Relaxed point defects in Al4Ga2V4SiCrO24 (P1)

Each is one defect in a periodic cell, named by the atoms that it adds and removes. Nearby atoms may have rearranged, and its site needn't be the most stable one. Unless it was free, the lattice is the bulk crystal's, which may come from another functional.

One interstitial Cu atom (Al8Cr2CuGa4O48Si2V8, net moment 1 μB), relaxed in r2SCAN with the lattice free:
73
Lattice="4.9574 7.6552 0.0088 3.9106 -1.3804 8.5668 17.9959 7.6606 0.048" pbc="T T T"
O 4.621 3.029 0.541
O 4.806 6.042 0.621
Al 13.228 6.036 0.59
Al 6.69 6.054 0.624
O 11.363 6.054 0.645
O 9.612 8.127 0.582
O 16.13 8.139 0.592
O 16.136 10.695 0.551
Cu 18.926 9.81 0.905
O 8.538 5.711 1.138
O 19.989 13.393 1.2
V 9.993 6.719 1.331
V 16.5 6.734 1.36
O 6.498 4.558 1.96
O 17.968 12.247 2.006
V 5.051 3.526 2.05
O 6.611 7.34 2.133
V 16.524 11.202 2.072
O 13.147 7.48 2.179
O 13.283 10.136 2.427
O 19.833 10.206 2.424
Ga 8.296 4.386 2.493
Ga 19.788 12.074 2.585
O 10.216 4.409 2.835
O 5.392 2.164 2.934
O 21.724 12.092 2.888
O 16.825 9.833 2.956
O 10.275 6.996 3.068
O 16.779 7.022 3.094
Cr 19.908 8.597 3.205
Cr 13.351 8.686 3.218
O 3.337 0.941 3.972
O 14.776 8.555 3.976
O 8.297 5.341 4.127
Al 5.179 0.786 4.186
O 14.824 5.391 4.18
Al 16.722 8.452 4.243
Al 10.235 5.54 4.405
Al 16.769 5.586 4.447
O 12.125 8.672 4.409
O 18.607 8.69 4.424
O 12.067 5.394 4.589
O 23.557 13.071 4.618
V 7.01 5.323 5.394
V 13.516 5.327 5.429
O 10.144 7.021 5.526
O 5.183 1.997 5.59
O 9.979 4.141 5.595
O 16.685 7.046 5.574
O 16.64 9.675 5.623
O 21.474 11.819 5.628
Ga 18.534 9.656 6.103
Ga 7.042 2.017 6.156
O 7.078 3.85 6.256
O 13.624 3.839 6.256
O 8.875 1.755 6.514
V 10.334 2.78 6.469
O 13.693 6.607 6.472
O 20.255 6.617 6.465
O 20.382 9.418 6.536
V 21.82 10.445 6.464
Si 10.437 7.211 7.149
Si 16.932 7.273 7.234
O 6.775 0.594 7.33
O 18.294 8.265 7.351
Al 20.203 7.961 7.748
O 22.131 7.95 7.83
Al 13.823 7.963 7.765
O 15.622 8.001 7.81
O 10.812 5.896 7.939
O 10.781 3.276 7.966
O 17.351 5.925 7.973
O 22.292 10.889 7.986
